Crystal record: CsRb2TaTe4 (I-42m)

This crystal was built from Rb3TaPo4 (I-43m; itself a constructed crystal) by replacing 33.3% of the Rb by Cs in an ordered pattern, then replacing Po by Te.

Method
Our DFT code relaxed the cell in r2SCAN, with our DFT code's soft PAW datasets, plane waves to 600 eV, Gaussian smearing of 0.02 eV. That geometry also served for G0W0@PBEsol (VASP). A copy was also relaxed with PBEsol (our DFT code).

Computing times, on virtual CPUs of a shared AMD EPYC server
Method | k-points | One run
r2SCAN (our DFT code) | 4×4×4 | 1.7 min on 1 CPU
PBEsol (our DFT code) | 4×4×4 | 74 s on 1 CPU
r2SCAN+D3(BJ) (our DFT code) | 4×4×4 | 63 s on 1 CPU
v2-sregTM (VASP) | 4×4×4 | not given
r2SCANh (VASP) | 3×3×3 | not given
HSE06 (our DFT code) | 3×3×3 | 2.8 min on 2 CPUs
G0W0@PBEsol (VASP) | 2×2×2 | not given
evGW@r2SCAN (VASP) | 2×2×2 | not given
One run is the wall time to compute the 8-atom cell from scratch, at fixed geometry with those k-points, plus any analysis of its bands, orbitals and charges, which differs between methods.

The G0W0@PBEsol gap is rough, as its basis and k-mesh aren't fully converged. Spin-orbit coupling is left out of the properties listed below, though the crystal holds Te.

Structure
The crystal is tetragonal (I-42m). Its primitive cell in fractional coordinates:
a, b, c = 7.794, 7.794, 7.794 Å; α, β, γ = 110.63°, 110.63°, 107.17°
Cs 0.5 0.5 0
Rb 0.5 0 0.5
Rb 0 0.5 0.5
Ta 0 0 0
Te 0.3346 0.9926 0
Te 0.9926 0.3346 0
Te 0.6654 0.6654 0.658
Te 0.0074 0.0074 0.342

Properties
Method | Band gap (eV) | Formation energy (eV/atom) | Volume per atom (Å³) | Harmonic-mean electron mass (m_e)
r2SCAN | 1.65 | −0.984 | 45.50 | 0.815
G0W0@PBEsol | 2.64 | n/a | n/a | n/a
PBEsol | 1.30 | −0.731 | 42.96 | 0.749

In r2SCAN the gap is direct; the valence edge is mainly Te p; the conduction edge is mainly Ta d. evGW@r2SCAN tends to overestimate gaps. The self-consistent evGW@r2SCAN in the program VASP gives a band gap of 3.32 eV. The machine-learned potential PET-MAD-S 1.6 has no result, as it shrinks the cell's volume by over 3%, and such a cell with this element isn't given.

Stability
At 0 K, r2SCAN finds no imaginary vibration at the zone centre, though PBEsol finds almost no stiffness against one strain.